Relaxed structures: BeHg3Te4

In BeHg3Te4, a fraction x of the Te atoms was replaced by S. Every composition used one cell of 8 atoms with 4 of these sites, and the atoms and the lattice relaxed.

BeHg3Te4 (P-43m), relaxed in optB88-vdW (VASP):
{"group": "P-43m", "cell": {"a": 6.386}, "sites": [["Be", "1a", 0, 0, 0], ["Hg", "3c", 0, 0.5, 0.5], ["Te", "4e", 0.2252, 0.2252, 0.2252]]}

BeHg3Te4 (P-43m), relaxed in SOGGA (VASP):
{"group": "P-43m", "cell": {"a": 6.253}, "sites": [["Be", "1a", 0, 0, 0], ["Hg", "3c", 0, 0.5, 0.5], ["Te", "4e", 0.227, 0.227, 0.227]]}

BeHg3Te4 (P-43m), relaxed in r2SCAN+SOC (our DFT code):
{"group": "P-43m", "cell": {"a": 6.319}, "sites": [["Be", "1a", 0, 0, 0], ["Hg", "3c", 0, 0.5, 0.5], ["Te", "4e", 0.2276, 0.2276, 0.2276]]}

BeHg3Te4 (P-43m), relaxed in HISS+SOC (our DFT code):
{"group": "P-43m", "cell": {"a": 6.272}, "sites": [["Be", "1a", 0, 0, 0], ["Hg", "3c", 0, 0.5, 0.5], ["Te", "4e", 0.2286, 0.2286, 0.2286]]}

BeHg3Te3S (R3m), relaxed in optB88-vdW (VASP):
{"group": "R3m", "cell": {"a": 8.818, "c": 10.72}, "sites": [["Be", "3a", 0, 0, 0.0471], ["Hg", "9b", 0.1697, 0.3393, 0.3132], ["S", "3a", 0, 0, 0.2378], ["Te", "9b", 0.1914, 0.3827, 0.5919]]}

BeHg3Te3S (R3m), relaxed in SOGGA (VASP):
{"group": "R3m", "cell": {"a": 8.637, "c": 10.471}, "sites": [["Be", "3a", 0, 0, 0.0394], ["Hg", "9b", 0.0011, 0.5005, 0.9837], ["S", "3a", 0, 0, 0.237], ["Te", "9b", 0.1887, 0.3774, 0.5908]]}

BeHg3Te3S (R3m), relaxed in r2SCAN+SOC (our DFT code):
{"group": "R3m", "cell": {"a": 8.735, "c": 10.59}, "sites": [["Be", "3a", 0, 0, 0.0391], ["Hg", "9b", 0.0001, 0.5001, 0.9836], ["S", "3a", 0, 0, 0.2348], ["Te", "9b", 0.1874, 0.3749, 0.5918]]}

BeHg3Te3S (R3m), relaxed in HSE06 (our DFT code):
{"group": "R3m", "cell": {"a": 8.737, "c": 10.612}, "sites": [["Be", "3a", 0, 0, 0.0366], ["Hg", "9b", 0.0014, 0.5007, 0.985], ["S", "3a", 0, 0, 0.2325], ["Te", "9b", 0.1872, 0.3744, 0.592]]}

BeHg3Te2S2 (Cmm2), unstable to distortion according to a learned potential, relaxed in r2SCAN (our DFT code):
{"group": "Cmm2", "cell": {"a": 8.484, "b": 8.674, "c": 5.897}, "sites": [["Be", "2a", 0, 0, 0.9276], ["Hg", "2b", 0, 0.5, 0.0316], ["Hg", "4c", 0.25, 0.25, 0.5326], ["S", "4d", 0.2211, 0, 0.7702], ["Te", "4e", 0, 0.2155, 0.2175]]}

BeHg3Te2S2 (Cmm2), unstable to distortion according to a learned potential, relaxed in optB88-vdW (VASP):
{"group": "Cmm2", "cell": {"a": 8.536, "b": 8.744, "c": 5.957}, "sites": [["Be", "2a", 0, 0, 0.9205], ["Hg", "2b", 0, 0.5, 0.0381], ["Hg", "4c", 0.25, 0.25, 0.5319], ["S", "4d", 0.2206, 0, 0.7729], ["Te", "4e", 0, 0.2118, 0.2158]]}

BeHg3Te2S2 (Cmm2), unstable to distortion according to a learned potential, relaxed in SOGGA (VASP):
{"group": "Cmm2", "cell": {"a": 8.333, "b": 8.544, "c": 5.845}, "sites": [["Be", "2a", 0, 0, 0.9336], ["Hg", "2b", 0, 0.5, 0.0212], ["Hg", "4c", 0.25, 0.25, 0.5332], ["S", "4d", 0.2241, 0, 0.7714], ["Te", "4e", 0, 0.2149, 0.218]]}

BeHg3Te2S2 (Cmm2), unstable to distortion according to a learned potential, relaxed in r2SCAN+SOC (our DFT code):
{"group": "Cmm2", "cell": {"a": 8.453, "b": 8.647, "c": 5.886}, "sites": [["Be", "2a", 0, 0, 0.9291], ["Hg", "2b", 0, 0.5, 0.0291], ["Hg", "4c", 0.25, 0.25, 0.5327], ["S", "4d", 0.2217, 0, 0.7698], ["Te", "4e", 0, 0.2163, 0.2184]]}

BeHg3Te2S2 (Cmm2), unstable to distortion according to a learned potential, relaxed in HSE06 (our DFT code):
{"group": "Cmm2", "cell": {"a": 8.469, "b": 8.632, "c": 5.905}, "sites": [["Be", "2a", 0, 0, 0.9326], ["Hg", "2b", 0, 0.5, 0.0256], ["Hg", "4c", 0.25, 0.25, 0.5315], ["S", "4d", 0.2208, 0, 0.7706], ["Te", "4e", 0, 0.2165, 0.2189]]}

BeHg3Te2S2 (Cmm2), unstable to distortion according to a learned potential, relaxed in HISS+SOC (our DFT code):
{"group": "Cmm2", "cell": {"a": 8.385, "b": 8.561, "c": 5.864}, "sites": [["Be", "2a", 0, 0, 0.9358], ["Hg", "2b", 0, 0.5, 0.0198], ["Hg", "4c", 0.25, 0.25, 0.5317], ["S", "4d", 0.2224, 0, 0.7696], ["Te", "4e", 0, 0.219, 0.221]]}

BeHg3TeS3 (R3m), relaxed in r2SCAN (our DFT code):
{"group": "R3m", "cell": {"a": 8.136, "c": 10.378}, "sites": [["Be", "3a", 0, 0, 0.0371], ["Hg", "9b", 0.1691, 0.3382, 0.3144], ["S", "9b", 0.0399, 0.5199, 0.7435], ["Te", "3a", 0, 0, 0.7893]]}

BeHg3TeS3 (R3m), relaxed in optB88-vdW (VASP):
{"group": "R3m", "cell": {"a": 8.191, "c": 10.491}, "sites": [["Be", "3a", 0, 0, 0.0421], ["Hg", "9b", 0.1708, 0.3416, 0.3129], ["S", "9b", 0.0417, 0.5208, 0.7422], ["Te", "3a", 0, 0, 0.7926]]}

BeHg3TeS3 (R3m), relaxed in SOGGA (VASP):
{"group": "R3m", "cell": {"a": 8.034, "c": 10.232}, "sites": [["Be", "3a", 0, 0, 0.0321], ["Hg", "9b", 0.0008, 0.5004, 0.9835], ["S", "9b", 0.0378, 0.5189, 0.7427], ["Te", "3a", 0, 0, 0.7891]]}

BeHg3TeS3 (R3m), relaxed in r2SCAN+SOC (our DFT code):
{"group": "R3m", "cell": {"a": 8.113, "c": 10.348}, "sites": [["Be", "3a", 0, 0, 0.0362], ["Hg", "9b", 0.1686, 0.3372, 0.3147], ["S", "9b", 0.039, 0.5195, 0.7437], ["Te", "3a", 0, 0, 0.7885]]}

BeHg3S4 (P-43m), relaxed in optB88-vdW (VASP):
{"group": "P-43m", "cell": {"a": 5.692}, "sites": [["Be", "1a", 0, 0, 0], ["Hg", "3c", 0, 0.5, 0.5], ["S", "4e", 0.217, 0.217, 0.217]]}

BeHg3S4 (P-43m), relaxed in SOGGA (VASP):
{"group": "P-43m", "cell": {"a": 5.585}, "sites": [["Be", "1a", 0, 0, 0], ["Hg", "3c", 0, 0.5, 0.5], ["S", "4e", 0.2194, 0.2194, 0.2194]]}

BeHg3S4 (P-43m), relaxed in r2SCAN+SOC (our DFT code):
{"group": "P-43m", "cell": {"a": 5.63}, "sites": [["Be", "1a", 0, 0, 0], ["Hg", "3c", 0, 0.5, 0.5], ["S", "4e", 0.2196, 0.2196, 0.2196]]}

BeHg3S4 (P-43m), relaxed in HISS+SOC (our DFT code):
{"group": "P-43m", "cell": {"a": 5.594}, "sites": [["Be", "1a", 0, 0, 0], ["Hg", "3c", 0, 0.5, 0.5], ["S", "4e", 0.2211, 0.2211, 0.2211]]}
